Relaxed crystal structures

LiY2AlO (P4/mmm), relaxed in r2SCAN:
{"group": "P4/mmm", "cell": {"a": 4.764, "c": 4.095}, "sites": [["Li", "1a", 0, 0, 0], ["Y", "2e", 0, 0.5, 0.5], ["Al", "1c", 0.5, 0.5, 0], ["O", "1b", 0, 0, 0.5]]}

Y4Al2O (I4/mmm), relaxed in r2SCAN:
{"group": "I4/mmm", "cell": {"a": 4.583, "c": 16.069}, "sites": [["Y", "4c", 0, 0.5, 0], ["Y", "4e", 0, 0, 0.1697], ["Al", "4e", 0, 0, 0.3641], ["O", "2a", 0, 0, 0]]}

Ca2Y2Al4O11 (Cm), relaxed in r2SCAN:
{"group": "Cm", "cell": {"a": 7.567, "b": 7.307, "c": 7.467, "beta": 91.51}, "sites": [["Ca", "4b", 0, 0.2468, 0], ["Y", "4b", 0.004, 0.2596, 0.5442], ["Al", "2a", 0.1895, 0, 0.2737], ["Al", "2a", 0.2525, 0, 0.7966], ["Al", "2a", 0.7475, 0, 0.2776], ["Al", "2a", 0.7506, 0, 0.7782], ["O", "2a", 0.006, 0, 0.743], ["O", "2a", 0.2402, 0, 0.0431], ["O", "2a", 0.3244, 0, 0.4698], ["O", "2a", 0.4985, 0, 0.8025], ["O", "2a", 0.6941, 0, 0.5286], ["O", "2a", 0.7899, 0, 0.0287], ["O", "2a", 0.9715, 0, 0.354], ["O", "4b", 0.1551, 0.2705, 0.2719], ["O", "4b", 0.251, 0.2446, 0.7577]]}
